Relaxed structures: Fm-3m PbSe(110) on P2/c InTaO4(110)

3 cells of PbSe(110) on 2 of InTaO4(110), with [1-1-2] along [1-10]; the film is strained by +0.3% and −3.2% in the plane and +1.3% along its normal. The learned potential PET-MAD placed the film on the substrate, for up to three pairs of terminations. DFT then relaxed up to 6 Å on each side of the interface, with the rest of the substrate held and the rest of the film rigid, and the same atoms of each slab alone.

The strained slab of Fm-3m PbSe(110) alone (33 Pb and 33 Se atoms), relaxed in r2SCAN+rVV10:
66
Lattice="-0.1122 7.5374 0 -10.3241 0 0 0 0 35.84" pbc="T T F"
Se -6.074 0.335 7.024
Se -9.553 2.848 7.024
Se -2.708 5.36 7.023
Pb -0.841 0.506 7.083
Pb -4.32 3.018 7.083
Pb -7.799 5.531 7.083
Pb -7.786 1.646 8.987
Se -2.66 1.642 9.018
Se -6.139 4.155 9.018
Pb -0.941 4.159 8.986
Se -9.618 6.667 9.018
Pb -4.419 6.671 8.986
Se -6.079 0.343 11.411
Pb -0.893 0.409 11.425
Se -9.558 2.855 11.411
Pb -4.372 2.922 11.425
Pb -7.85 5.435 11.425
Se -2.712 5.368 11.411
Pb -7.81 1.628 13.516
Se -2.648 1.628 13.516
Se -6.127 4.14 13.516
Pb -0.965 4.14 13.516
Se -9.606 6.653 13.516
Pb -4.444 6.653 13.516
Se -6.071 0.372 15.718
Pb -0.909 0.372 15.718
Se -9.55 2.884 15.718
Pb -4.388 2.884 15.718
Pb -7.866 5.397 15.718
Se -2.704 5.397 15.718
Pb -7.81 1.628 17.919
Se -2.648 1.628 17.919
Se -6.127 4.14 17.919
Pb -0.965 4.14 17.919
Se -9.606 6.653 17.919
Pb -4.444 6.653 17.919
Se -6.071 0.372 20.121
Pb -0.909 0.372 20.121
Se -9.55 2.884 20.121
Pb -4.388 2.884 20.121
Pb -7.866 5.397 20.121
Se -2.704 5.397 20.121
Pb -7.81 1.628 22.322
Se -2.648 1.628 22.322
Se -6.127 4.14 22.322
Pb -0.965 4.14 22.322
Se -9.606 6.653 22.322
Pb -4.444 6.653 22.322
Se -6.068 0.367 24.423
Pb -0.905 0.383 24.425
Se -9.547 2.88 24.423
Pb -4.384 2.895 24.425
Pb -7.863 5.408 24.425
Se -2.702 5.392 24.423
Se -2.665 1.635 26.839
Se -6.144 4.148 26.839
Se -9.622 6.66 26.839
Pb -7.8 1.631 26.859
Pb -0.955 4.144 26.859
Pb -4.434 6.656 26.859
Se -6.092 0.316 28.825
Pb -0.85 0.503 28.793
Se -9.571 2.829 28.825
Pb -4.329 3.015 28.793
Se -2.725 5.341 28.825
Pb -7.807 5.528 28.793
